Relaxed point defects in TiTaSbO6 (Cc)

Each is one defect in a periodic cell, named by the atoms that it adds and removes. Nearby atoms may have rearranged, and its site needn't be the most stable one. Unless it was free, the lattice is the bulk crystal's, which may come from another functional.

O in place of one Ti atom (O49Sb8Ta8Ti7, charge +3, atomic moments summing to 0.9 μB), loosely relaxed in r2SCAN:
72
Lattice="-8.1445 -2.4236 -5.4913 -8.461 -2.4236 5.5355 -8.3028 7.2708 0.0221" pbc="T T T"
O -11.83 0.249 -4.634
Ta -13.586 1.124 -4.549
Sb -16.458 3.419 -4.057
Ti -11.02 -1.288 -3.647
O -12.788 2.653 -3.489
O -14.302 4.833 -3.367
O -9.407 -0.426 -3.244
O -14.32 0.165 -3.111
O -10.413 2.384 -2.274
O -15.464 2.788 -2.257
O -7.172 0.44 -2.221
O -10.481 -2.48 -2.14
O -20.366 2.301 -2.041
O -11.945 -0.195 -1.928
Ta -13.658 3.7 -1.884
O -11.962 4.681 -1.926
Ta -13.634 -1.154 -1.784
Ta -5.323 1.272 -1.822
Sb -16.736 1.302 -1.54
Sb -8.426 3.864 -1.398
Sb -8.429 -1.28 -1.279
Ti -11.165 1.34 -1.041
Ti -19.393 3.544 -0.943
O -4.72 -0.27 -0.686
O -12.955 2.176 -0.711
O -17.987 2.485 -0.674
O -22.915 2.556 -0.686
O -12.87 -2.583 -0.638
O -17.691 -2.249 -0.579
O -9.513 0.334 -0.582
Ti -11.262 5.904 -0.554
O -14.394 4.765 -0.527
O -14.357 -0.113 -0.366
O -6.122 2.241 -0.36
O -9.537 5.184 -0.414
O -2.368 0.128 0.439
O -9.202 -2.51 0.48
O -7.302 -0.366 0.458
O -18.881 0.081 0.54
O -10.517 2.492 0.477
O -7.166 4.519 0.493
O -15.505 -2.822 0.608
O -15.568 2.332 0.697
O -11.878 0.281 0.795
O -20.281 2.659 0.764
O -12.08 5.045 0.838
Ta -5.602 -1.176 0.894
Ta -14.008 1.327 0.915
Ta -13.608 -3.601 0.994
Sb -8.581 1.167 1.003
O -11.127 -0.568 1.531
Sb -16.65 -1.438 1.656
Ti -19.462 1.142 1.816
Sb -16.604 3.746 1.831
Ti -11.182 3.428 1.885
O -4.775 0.181 2.034
O -13.056 2.691 2.036
O -9.984 -0.036 2.053
O -14.807 4.781 2.089
O -13.148 -2.286 2.173
O -9.496 4.36 2.203
O -14.416 0.208 2.351
O -17.835 2.246 2.376
O -9.024 -2.36 3.335
O -7.196 0.233 3.269
O -10.679 2.323 3.294
O -15.581 2.784 3.333
Ta -13.785 3.631 3.707
O -12.175 -0.149 3.809
Sb -8.099 -1.042 4.36
Ti -11.153 1.117 4.685
O -13.162 2.282 4.819

O in place of one Ti atom (O49Sb8Ta8Ti7, charge -1, atomic moments summing to 0.9 μB), loosely relaxed in r2SCAN:
72
Lattice="-8.1445 -2.4236 -5.4913 -8.461 -2.4236 5.5355 -8.3028 7.2708 0.0221" pbc="T T T"
O -11.812 0.276 -4.565
Ta -13.55 1.117 -4.564
Sb -16.494 3.395 -4.077
Ti -11.036 -1.258 -3.574
O -12.886 2.736 -3.567
O -9.349 -0.399 -3.188
O -14.358 4.97 -3.191
O -14.256 0.21 -3.076
O -17.665 2.035 -3.147
O -7.159 0.449 -2.26
O -10.57 2.289 -2.287
O -10.573 -2.602 -2.218
O -15.432 2.817 -2.25
O -11.898 -0.285 -1.852
Ta -5.204 1.294 -1.87
O -20.227 2.123 -1.907
O -11.909 4.69 -1.918
Ta -13.65 -1.18 -1.767
Ta -13.59 3.735 -1.83
Sb -8.255 -0.942 -1.378
Sb -8.35 3.805 -1.362
Sb -16.598 1.446 -1.346
Ti -19.502 3.522 -0.971
O -4.587 -0.26 -0.782
Ti -11.13 1.262 -0.85
O -13.008 2.177 -0.838
Ti -11.011 6.207 -0.839
O -12.909 -2.711 -0.739
O -17.778 -2.079 -0.449
O -9.42 0.415 -0.446
O -22.687 2.207 -0.401
O -6.037 2.217 -0.375
O -17.769 2.813 -0.418
O -14.351 4.698 -0.406
O -9.459 5.131 -0.368
O -14.379 -0.229 -0.335
O -10.405 -2.203 0.443
O -7.141 -0.351 0.445
O -10.577 2.642 0.427
O -15.544 -2.896 0.472
O -18.917 0.188 0.47
O -15.516 2.056 0.482
O -7.19 4.445 0.5
O -2.319 0.14 0.567
O -11.994 0.479 0.74
Ta -5.378 -1.244 0.923
Ta -13.68 1.176 0.945
O -20.263 2.738 0.863
O -11.97 5.114 0.881
Ta -13.731 -3.691 0.953
O -11.093 -1.667 1.318
Sb -8.345 1.007 1.345
Sb -16.632 -1.496 1.391
Sb -16.686 3.371 1.408
Ti -11.173 3.557 1.821
Ti -19.497 1.092 1.89
O -4.746 0.287 1.986
O -13.058 2.756 1.955
O -13.294 -2.233 2.056
O -9.397 -0.348 2.256
O -14.401 0.236 2.408
O -17.822 2.02 2.354
O -14.444 5.034 2.355
O -10.707 2.264 3.19
O -7.227 0.355 3.253
O -15.613 2.782 3.261
O -10.119 -2.463 3.605
Ta -13.869 3.636 3.691
O -12.06 -0.202 3.768
Sb -8.674 -0.971 3.945
Ti -11.269 1.322 4.593
O -13.133 2.151 4.733

O in place of one Ti atom (O49Sb8Ta8Ti7, charge -3, atomic moments summing to 0.9 μB), loosely relaxed in r2SCAN:
72
Lattice="-8.1445 -2.4236 -5.4913 -8.461 -2.4236 5.5355 -8.3028 7.2708 0.0221" pbc="T T T"
O -11.809 0.291 -4.55
Ta -13.545 1.118 -4.564
Sb -16.515 3.416 -4.096
Ti -11.037 -1.271 -3.578
O -12.899 2.752 -3.546
O -9.353 -0.382 -3.208
O -17.653 2.044 -3.166
O -14.256 0.254 -3.069
O -14.33 5.012 -3.133
O -10.594 2.286 -2.276
O -10.602 -2.598 -2.25
O -7.156 0.53 -2.247
O -15.441 2.837 -2.237
O -11.919 -0.284 -1.852
O -11.92 4.64 -1.868
Ta -13.709 -1.211 -1.776
O -20.207 2.186 -1.802
Ta -13.622 3.718 -1.814
Sb -8.233 -0.888 -1.388
Sb -16.601 1.421 -1.388
Sb -8.309 3.846 -1.32
Ti -11.14 1.23 -0.865
Ti -11.097 6.184 -0.866
O -13.051 -2.769 -0.797
O -4.659 -0.277 -0.76
O -13.026 2.161 -0.823
Ti -19.379 3.73 -0.772
O -17.776 -2.092 -0.464
O -9.424 0.448 -0.495
O -6.029 2.23 -0.371
O -17.754 2.685 -0.394
O -14.356 4.663 -0.353
O -9.436 5.22 -0.395
O -14.354 -0.233 -0.315
O -22.679 2.162 -0.303
O -9.846 -2.218 0.237
O -10.63 2.673 0.441
O -11.112 -2.005 0.529
O -7.18 -0.36 0.476
O -18.909 0.174 0.514
O -2.332 0.167 0.528
O -15.487 2 0.478
O -7.193 4.465 0.513
O -15.467 -2.824 0.606
O -11.962 0.476 0.765
O -20.249 2.733 0.927
O -12.001 5.128 0.94
Ta -13.736 -3.649 0.972
Ta -5.407 -1.247 0.955
Ta -13.64 1.171 0.956
Sb -16.651 -1.473 1.362
Sb -8.382 0.996 1.416
Sb -16.616 3.298 1.45
Ti -19.508 1.112 1.912
Ti -11.187 3.57 1.854
O -4.768 0.31 1.966
O -13.048 2.758 1.99
O -13.199 -2.22 2.081
O -9.516 -0.353 2.223
O -14.389 0.237 2.417
O -17.799 1.99 2.383
O -14.452 5.051 2.406
O -7.267 0.441 3.189
O -10.684 2.297 3.231
O -15.562 2.771 3.281
O -10.474 -2.518 3.445
Ta -13.648 -1.137 3.648
O -12.07 -0.17 3.807
Ta -13.752 3.719 3.757
Sb -8.842 -1.151 3.869
Ti -11.239 1.324 4.63
O -13.118 2.161 4.764

O in place of one Ta atom (O49Sb8Ta7Ti8, charge +1), loosely relaxed in r2SCAN:
72
Lattice="-8.1445 -2.4236 -5.4913 -8.461 -2.4236 5.5355 -8.3028 7.2708 0.0221" pbc="T T T"
O -11.892 0.187 -4.791
Ta -13.465 1.258 -4.534
Sb -16.504 3.36 -4.216
Ti -10.94 -1.319 -3.649
O -14.261 0.017 -3.37
O -12.684 2.559 -3.424
O -9.342 -0.233 -3.213
O -17.625 2.052 -3.177
O -14.175 5.001 -3.12
O -15.294 2.721 -2.375
O -10.459 -2.508 -2.261
O -7.371 0.63 -2.248
Ta -13.516 -1.154 -1.866
O -11.874 -0.149 -1.942
O -20.238 2.169 -1.861
O -11.819 4.438 -1.925
O -9.839 2.513 -1.81
O -6.359 1.454 -1.673
Ta -13.65 3.66 -1.747
Sb -8.359 3.865 -1.484
Sb -16.601 1.442 -1.409
Sb -8.325 -0.96 -1.262
Ti -11.149 6.162 -0.897
O -12.935 -2.697 -0.779
O -6.996 2.386 -0.818
Ti -19.347 3.82 -0.779
O -4.545 -0.508 -0.744
Ti -11.031 1.344 -0.705
O -12.931 2.141 -0.666
O -14.365 -0.082 -0.602
O -17.592 -1.936 -0.446
O -17.705 2.822 -0.429
O -14.405 4.659 -0.397
O -9.43 5.091 -0.425
O -9.522 0.276 -0.298
O -22.648 2.243 -0.342
O -15.376 2.284 0.322
O -7.149 -0.345 0.444
O -7.173 4.387 0.394
O -10.566 -2.262 0.491
O -2.202 0.128 0.474
O -15.445 -2.638 0.654
O -10.627 2.448 0.698
O -12.122 0.208 0.845
Ta -5.309 -1.25 0.877
Ta -13.854 1.105 0.91
O -20.207 2.569 0.897
Ta -13.776 -3.597 0.974
O -18.411 -0.101 1.013
O -11.98 4.984 0.951
Sb -16.799 -1.302 1.315
Sb -16.614 3.498 1.342
Sb -8.306 0.969 1.484
O -15.501 0.129 1.681
O -12.938 -2.208 1.905
O -4.634 0.252 1.946
Ti -11.319 -1.282 1.991
Ti -19.438 1.284 1.959
Ti -11.185 3.545 2.038
O -13.084 2.507 2.081
O -9.406 -0.482 2.328
O -17.75 2.123 2.348
O -14.459 4.944 2.323
O -10.639 -2.598 3.248
O -7.178 0.326 3.215
O -15.538 2.678 3.218
O -11.759 -0.11 3.488
O -10.617 2.452 3.476
Ta -13.781 3.733 3.687
Sb -8.456 -0.995 4.064
Ti -11.303 1.156 4.589
O -13.085 2.13 4.799

O in place of one Ta atom (O49Sb8Ta7Ti8, charge -1, atomic moments summing to 1.7 μB), loosely relaxed in r2SCAN:
72
Lattice="-8.1445 -2.4236 -5.4913 -8.461 -2.4236 5.5355 -8.3028 7.2708 0.0221" pbc="T T T"
O -11.764 0.301 -4.627
Ta -13.452 1.234 -4.545
Sb -16.534 3.343 -4.213
Ti -10.974 -1.292 -3.677
O -12.857 2.703 -3.496
O -14.261 0.093 -3.298
O -9.351 -0.403 -3.19
O -17.639 1.996 -3.214
O -14.268 5.028 -3.091
O -10.558 -2.614 -2.327
O -10.515 2.245 -2.264
O -15.363 2.744 -2.304
O -7.225 0.405 -2.179
Ta -13.619 -1.204 -1.863
O -11.915 -0.265 -1.893
O -11.889 4.519 -1.884
O -20.194 2.139 -1.847
Ta -13.664 3.675 -1.755
Sb -16.59 1.44 -1.374
Sb -8.275 3.826 -1.426
Sb -8.316 -0.986 -1.34
Ti -11.127 1.271 -0.901
Ti -19.416 3.696 -0.913
Ti -11.163 6.151 -0.908
O -12.974 -2.744 -0.83
Ti -19.317 -0.961 -0.71
O -4.574 -0.517 -0.738
O -12.982 2.115 -0.748
O -5.781 2.281 -0.64
O -14.378 -0.128 -0.55
O -17.72 2.847 -0.463
O -9.403 5.177 -0.464
O -17.7 -1.95 -0.39
O -9.502 0.339 -0.392
O -22.682 2.216 -0.339
O -14.426 4.606 -0.343
O -10.603 -2.276 0.432
O -2.249 0.152 0.445
O -15.484 2.144 0.405
O -7.139 4.379 0.426
O -7.211 -0.391 0.507
O -10.644 2.527 0.492
O -15.427 -2.733 0.551
O -18.819 0.278 0.552
Ta -5.37 -1.224 0.863
O -12.079 0.201 0.919
Ta -13.785 1.098 0.939
O -20.268 2.647 0.905
O -11.99 5.015 0.948
Ta -13.693 -3.688 0.994
Sb -8.436 0.965 1.387
Sb -16.673 3.44 1.359
Sb -16.431 -1.452 1.654
Ti -11.277 -1.381 1.815
O -12.966 -2.201 1.859
O -4.711 0.289 1.91
Ti -11.2 3.518 1.87
O -14.978 0.06 1.968
Ti -19.476 1.223 1.966
O -13.077 2.585 2.032
O -17.79 2.054 2.333
O -9.581 -0.373 2.359
O -14.418 5.009 2.369
O -10.696 -2.564 3.23
O -7.288 0.371 3.213
O -15.549 2.77 3.238
O -10.679 2.263 3.265
O -12.175 -0.135 3.744
Ta -13.809 3.73 3.689
O -13.459 -0.645 3.912
Sb -8.542 -0.923 4.131
O -13.063 2.205 4.797

O in place of one Ta atom (O49Sb8Ta7Ti8, charge -3), loosely relaxed in r2SCAN:
72
Lattice="-8.1445 -2.4236 -5.4913 -8.461 -2.4236 5.5355 -8.3028 7.2708 0.0221" pbc="T T T"
O -11.877 0.181 -4.722
Ta -13.526 1.14 -4.619
Sb -16.545 3.393 -4.241
Ti -10.945 -1.329 -3.623
O -12.913 2.659 -3.583
O -9.266 -0.327 -3.193
O -14.269 0.166 -3.169
O -17.615 2.043 -3.209
O -14.264 5.071 -3.082
O -10.492 -2.542 -2.268
O -10.553 2.235 -2.291
O -15.374 2.809 -2.296
O -7.238 0.695 -2.038
O -11.897 -0.254 -1.889
O -11.876 4.532 -1.917
Ta -13.609 -1.158 -1.802
O -20.181 2.142 -1.821
Ta -13.622 3.668 -1.791
Sb -16.584 1.489 -1.399
Sb -8.198 3.819 -1.447
Sb -8.283 -0.927 -1.305
O -6.077 1.188 -1.296
Ti -11.13 1.306 -0.88
Ti -11.115 6.118 -0.94
O -12.973 -2.721 -0.803
O -12.943 2.134 -0.809
O -4.495 -0.507 -0.712
Ti -19.365 3.813 -0.743
O -17.693 -2.029 -0.453
O -17.71 2.846 -0.462
O -9.4 5.2 -0.462
O -14.367 -0.198 -0.385
O -9.47 0.364 -0.383
O -6.523 2.249 -0.422
O -14.347 4.615 -0.357
O -22.65 2.204 -0.325
O -15.453 2.14 0.411
O -7.174 4.43 0.43
O -10.596 -2.246 0.487
O -7.179 -0.411 0.524
O -18.893 0.112 0.529
O -2.206 0.146 0.494
O -10.604 2.57 0.48
O -15.449 -2.766 0.582
Ta -5.301 -1.224 0.867
O -12.011 0.242 0.873
O -20.271 2.667 0.878
Ta -13.723 -3.658 0.989
Ta -13.76 1.139 1.033
O -11.937 5.043 0.981
Sb -16.705 -1.368 1.276
Sb -8.368 0.983 1.397
Sb -16.655 3.429 1.388
O -12.964 -2.184 1.891
Ti -19.46 1.139 1.854
Ti -11.162 3.533 1.89
Ti -11.379 -1.23 2.018
O -4.698 0.287 1.959
O -13.003 2.689 2.004
O -17.79 2.019 2.244
O -9.431 -0.458 2.282
O -14.716 0.418 2.335
O -14.397 5.026 2.367
O -10.594 -2.589 3.243
O -7.247 0.373 3.243
O -15.59 2.873 3.242
O -10.598 2.311 3.258
O -11.784 -0.171 3.521
Ta -13.745 3.75 3.694
Sb -8.518 -1.017 4.03
Ti -11.306 1.23 4.53
O -13.135 2.082 4.695

O in place of one Ta atom (O49Sb8Ta7Ti8, charge -5), loosely relaxed in r2SCAN:
72
Lattice="-8.1445 -2.4236 -5.4913 -8.461 -2.4236 5.5355 -8.3028 7.2708 0.0221" pbc="T T T"
O -11.684 0.331 -4.631
Sb -16.541 3.444 -4.129
Ti -10.977 -1.217 -3.702
O -12.881 2.657 -3.586
O -9.317 -0.448 -3.205
O -14.243 0.189 -3.163
O -17.62 2.014 -3.217
O -14.269 4.996 -3.153
O -10.55 -2.602 -2.329
O -10.535 2.209 -2.312
O -15.415 2.794 -2.276
O -7.14 0.301 -2.22
Ta -13.605 -1.173 -1.859
O -11.876 -0.279 -1.897
O -20.206 2.122 -1.86
O -11.881 4.514 -1.892
Ta -13.587 3.617 -1.847
Sb -8.307 -1.022 -1.421
Sb -16.619 1.421 -1.406
Sb -8.363 3.922 -1.427
Ti -11.113 1.282 -0.909
Ti -11.171 6.17 -0.917
O -12.966 -2.731 -0.827
O -4.58 -0.537 -0.788
O -12.961 2.086 -0.816
Ti -19.374 3.821 -0.814
O -17.672 -1.956 -0.535
O -9.425 0.377 -0.46
O -17.715 2.811 -0.477
O -14.346 -0.206 -0.436
O -22.662 2.247 -0.387
O -14.336 4.57 -0.399
O -9.429 5.291 -0.417
O -5.432 1.843 -0.337
O -6.796 2.328 -0.31
O -10.592 -2.251 0.441
O -18.89 0.246 0.429
O -2.295 0.217 0.398
O -10.617 2.573 0.45
O -7.165 -0.415 0.492
O -15.485 2.044 0.452
O -7.171 4.61 0.472
O -15.415 -2.732 0.561
Ta -5.477 3.462 0.733
Ta -5.347 -1.234 0.821
O -11.985 0.237 0.834
O -20.278 2.659 0.86
Ta -13.694 -3.662 0.971
Ta -13.735 1.079 1.003
O -11.947 5.057 0.96
Sb -8.384 0.944 1.313
Sb -16.681 3.395 1.346
Sb -16.378 -1.358 1.691
Ti -19.54 1.084 1.803
O -12.94 -2.196 1.86
O -4.719 0.276 1.927
Ti -11.177 3.525 1.886
Ti -11.326 -1.256 2.017
O -13.035 2.637 1.982
O -9.4 -0.525 2.233
O -14.649 0.12 2.231
O -17.839 2.048 2.287
O -14.414 4.977 2.311
O -10.634 -2.631 3.199
O -7.217 0.357 3.225
O -10.628 2.332 3.237
O -15.6 2.818 3.221
O -11.736 -0.155 3.481
Ta -13.766 3.724 3.678
Sb -8.505 -0.937 4.081
Ti -11.225 1.192 4.585
O -13.168 2.09 4.682

O in place of one Ta atom (O49Sb8Ta7Ti8, charge -7), loosely relaxed in r2SCAN:
72
Lattice="-8.1445 -2.4236 -5.4913 -8.461 -2.4236 5.5355 -8.3028 7.2708 0.0221" pbc="T T T"
Ta -13.509 1.053 -4.721
O -11.889 0.093 -4.628
Sb -16.623 3.547 -4.243
Ti -11.021 -1.352 -3.614
O -12.972 2.688 -3.563
O -17.683 2.153 -3.283
O -9.405 -0.453 -3.177
O -14.295 0.145 -3.19
O -14.272 5.089 -3.075
O -10.647 2.118 -2.281
O -15.487 2.871 -2.282
O -10.575 -2.594 -2.243
O -7.31 0.416 -2.125
O -11.956 -0.304 -1.869
O -20.325 2.25 -1.874
Ta -13.701 3.617 -1.865
O -11.927 4.496 -1.864
Ta -13.7 -1.15 -1.838
Sb -16.798 1.435 -1.532
Sb -8.382 -1.006 -1.348
Sb -8.08 3.697 -1.147
Ti -11.21 6.056 -0.9
O -13.028 -2.691 -0.753
Ti -11.233 1.257 -0.848
O -13.041 2.091 -0.797
O -4.6 -0.491 -0.686
Ti -19.428 3.836 -0.695
O -17.751 -2.087 -0.596
O -6.377 2.554 -0.472
O -17.785 2.79 -0.456
O -14.486 -0.183 -0.449
O -14.381 4.571 -0.382
O -9.415 5.249 -0.429
O -9.575 0.29 -0.331
O -22.693 2.246 -0.326
O -10.67 -2.245 0.513
O -7.211 -0.42 0.465
O -19.009 0.021 0.508
O -2.287 0.074 0.522
O -15.489 2.102 0.504
O -10.69 2.591 0.468
O -7.221 4.582 0.531
O -15.463 -2.724 0.664
Ta -5.482 -1.236 0.84
O -12.181 0.161 0.765
O -20.307 2.651 0.889
O -12.013 5.024 0.945
Ta -13.666 -3.57 1.047
Ta -13.848 1.073 1.009
Sb -8.647 0.806 1.519
Sb -16.751 3.295 1.455
Sb -16.493 -1.335 1.708
Ti -19.515 1.012 1.833
O -12.939 -2.155 1.929
Ti -11.266 3.582 1.862
O -4.798 0.209 1.997
O -12.999 2.568 2.054
Ti -11.255 -1.077 2.184
O -9.109 -1.035 2.248
O -14.785 0.089 2.213
O -17.863 1.885 2.237
O -14.504 4.904 2.317
O -10.528 0.762 2.403
O -10.731 -2.622 3.298
O -15.578 2.688 3.322
O -7.274 0.273 3.351
O -10.536 2.833 3.5
O -12.103 -0.323 3.688
Ta -13.795 3.739 3.743
Sb -8.443 -1.113 4.217
Ti -11.158 1.173 4.258
O -13.087 2.15 4.707

O in place of one Ta atom (O49Sb8Ta7Ti8, charge -2, atomic moments summing to 0.9 μB), loosely relaxed in r2SCAN:
72
Lattice="-8.1445 -2.4236 -5.4913 -8.461 -2.4236 5.5355 -8.3028 7.2708 0.0221" pbc="T T T"
O -11.771 0.305 -4.611
Ta -13.45 1.235 -4.548
Sb -16.534 3.335 -4.207
Ti -10.956 -1.284 -3.651
O -12.872 2.72 -3.516
O -14.26 0.121 -3.268
O -9.363 -0.452 -3.18
O -17.635 1.991 -3.212
O -14.278 5.037 -3.082
O -10.575 -2.63 -2.305
O -10.533 2.256 -2.292
O -15.361 2.75 -2.292
O -7.197 0.393 -2.177
Ta -13.629 -1.197 -1.852
O -11.915 -0.271 -1.891
O -11.886 4.533 -1.892
O -20.191 2.132 -1.837
Ta -13.65 3.685 -1.752
Sb -8.316 -0.997 -1.408
Sb -16.578 1.443 -1.366
Sb -8.273 3.84 -1.441
Ti -11.117 1.283 -0.921
Ti -19.429 3.685 -0.89
Ti -11.163 6.155 -0.89
O -12.987 -2.743 -0.832
O -12.955 2.124 -0.787
Ti -19.332 -0.993 -0.743
O -4.582 -0.531 -0.741
O -5.774 2.233 -0.596
O -17.836 -2.055 -0.528
O -14.351 -0.137 -0.497
O -17.72 2.834 -0.46
O -9.403 5.181 -0.471
O -9.481 0.345 -0.43
O -22.681 2.214 -0.33
O -14.406 4.58 -0.318
O -10.608 -2.292 0.44
O -15.483 2.096 0.426
O -7.155 4.365 0.425
O -7.19 -0.399 0.515
O -2.261 0.128 0.461
O -18.885 0.289 0.506
O -10.625 2.547 0.465
O -15.456 -2.723 0.558
Ta -5.373 -1.216 0.872
O -12.016 0.219 0.916
O -20.295 2.665 0.904
Ta -13.757 -3.65 0.997
Ta -13.733 1.106 0.977
O -11.975 5.028 0.95
Sb -16.659 3.432 1.34
Sb -8.433 0.939 1.355
Sb -16.412 -1.324 1.688
Ti -11.277 -1.382 1.816
O -12.969 -2.188 1.851
O -4.731 0.289 1.925
Ti -19.494 1.24 1.926
Ti -11.196 3.518 1.855
O -13.061 2.644 2.013
O -14.755 0.14 2.124
O -9.549 -0.422 2.299
O -17.795 2.061 2.315
O -14.418 5.022 2.385
O -10.7 -2.546 3.25
O -7.298 0.396 3.226
O -10.697 2.253 3.231
O -15.563 2.799 3.236
Ta -13.804 3.734 3.696
O -12.223 -0.153 3.751
O -13.452 -0.712 3.986
Sb -8.549 -0.948 4.101
O -13.116 2.186 4.777

O in place of one Ta atom (O49Sb8Ta7Ti8, charge -4, atomic moments summing to 0.9 μB), loosely relaxed in r2SCAN:
72
Lattice="-8.1445 -2.4236 -5.4913 -8.461 -2.4236 5.5355 -8.3028 7.2708 0.0221" pbc="T T T"
Ta -13.558 1.128 -4.696
O -11.717 0.318 -4.636
Sb -16.527 3.438 -4.131
Ti -10.968 -1.234 -3.685
O -12.878 2.645 -3.595
O -9.323 -0.433 -3.21
O -14.22 0.169 -3.206
O -17.615 2.014 -3.221
O -14.273 4.989 -3.146
O -10.553 -2.591 -2.323
O -10.516 2.232 -2.302
O -15.408 2.782 -2.289
O -7.155 0.321 -2.221
O -11.885 -0.274 -1.901
O -20.191 2.126 -1.855
O -11.893 4.517 -1.9
Ta -13.605 -1.182 -1.847
Ta -13.601 3.635 -1.817
Sb -8.36 3.944 -1.467
Sb -8.305 -1.028 -1.426
Sb -16.613 1.422 -1.399
Ti -11.108 1.282 -0.911
Ti -11.175 6.166 -0.91
O -12.969 -2.73 -0.829
O -4.59 -0.522 -0.771
O -12.951 2.093 -0.825
Ti -19.368 3.822 -0.804
O -17.681 -1.973 -0.532
O -9.435 0.356 -0.454
O -5.469 1.904 -0.529
O -17.709 2.816 -0.473
O -14.354 -0.191 -0.449
O -22.65 2.24 -0.38
O -14.349 4.564 -0.378
O -9.425 5.261 -0.435
O -6.756 2.235 -0.266
O -18.912 0.235 0.44
O -2.291 0.201 0.411
O -15.478 2.06 0.445
O -10.61 2.564 0.448
O -10.609 -2.253 0.453
O -7.174 -0.432 0.493
O -7.143 4.595 0.467
O -15.422 -2.74 0.561
Ta -5.347 -1.235 0.844
O -11.987 0.235 0.84
O -20.275 2.66 0.873
O -11.948 5.055 0.947
Ta -13.701 -3.672 0.976
Ta -13.731 1.082 1.002
Sb -8.409 0.895 1.338
Sb -16.657 3.428 1.334
Sb -16.391 -1.353 1.677
Ti -19.515 1.105 1.811
O -12.967 -2.196 1.865
O -4.732 0.292 1.912
Ti -11.167 3.52 1.876
Ti -11.351 -1.267 2.024
O -13.032 2.647 1.979
O -14.643 0.145 2.241
O -9.422 -0.531 2.262
O -17.809 2.047 2.286
O -14.414 4.989 2.331
O -10.656 -2.635 3.206
O -7.236 0.364 3.223
O -10.624 2.318 3.221
O -15.6 2.843 3.21
O -11.772 -0.166 3.498
Ta -13.747 3.738 3.673
Sb -8.489 -0.957 4.111
Ti -11.213 1.188 4.566
O -13.172 2.082 4.672

O in place of one Ta atom (O49Sb8Ta7Ti8, charge -6, atomic moments summing to 0.9 μB), loosely relaxed in r2SCAN:
72
Lattice="-8.1445 -2.4236 -5.4913 -8.461 -2.4236 5.5355 -8.3028 7.2708 0.0221" pbc="T T T"
O -11.88 0.124 -4.694
Ta -13.544 1.06 -4.719
Sb -16.665 3.519 -4.205
Ti -11.035 -1.328 -3.636
O -12.974 2.686 -3.546
O -9.417 -0.444 -3.182
O -14.296 0.145 -3.187
O -17.697 2.098 -3.228
O -14.303 5.068 -3.08
O -10.643 2.147 -2.265
O -10.586 -2.586 -2.247
O -7.281 0.387 -2.167
O -15.482 2.824 -2.243
O -11.952 -0.289 -1.875
O -20.303 2.236 -1.862
Ta -13.686 3.61 -1.854
O -11.934 4.514 -1.864
Ta -13.681 -1.148 -1.83
Sb -16.743 1.451 -1.452
Sb -8.392 -1.017 -1.414
Sb -8.106 3.714 -1.151
Ti -11.221 6.07 -0.893
O -13.037 -2.697 -0.761
Ti -11.206 1.256 -0.839
O -13.034 2.096 -0.782
O -4.593 -0.474 -0.692
Ti -19.44 3.829 -0.721
O -17.761 -2.126 -0.533
O -6.409 2.548 -0.459
O -14.469 -0.172 -0.449
O -9.537 0.3 -0.372
O -17.795 2.805 -0.444
O -14.374 4.568 -0.374
O -9.438 5.244 -0.406
O -22.707 2.26 -0.33
O -7.177 -0.419 0.44
O -10.705 -2.231 0.511
O -19.007 0.046 0.522
O -2.29 0.083 0.524
O -15.526 2.078 0.486
O -10.686 2.557 0.506
O -7.241 4.591 0.54
O -15.464 -2.722 0.622
Ta -5.454 -1.249 0.843
O -12.149 0.194 0.791
O -20.318 2.654 0.893
O -12.003 5.031 0.936
Ta -13.832 1.084 1.018
Ta -13.678 -3.6 1.052
Sb -8.486 0.832 1.42
Sb -16.745 3.31 1.474
Sb -16.472 -1.315 1.698
O -12.955 -2.161 1.925
Ti -19.521 1.029 1.853
Ti -11.27 3.575 1.875
O -4.793 0.226 1.988
O -13.053 2.606 2.036
Ti -11.269 -1.15 2.124
O -9.091 -1.019 2.186
O -14.792 0.089 2.198
O -17.879 1.924 2.257
O -14.502 4.941 2.336
O -10.299 0.594 2.435
O -10.737 -2.575 3.307
O -7.294 0.319 3.321
O -15.593 2.71 3.316
O -10.674 2.631 3.422
O -12.147 -0.214 3.603
Ta -13.797 3.744 3.746
Sb -8.404 -1.076 4.253
Ti -11.203 1.12 4.396
O -13.136 2.174 4.739
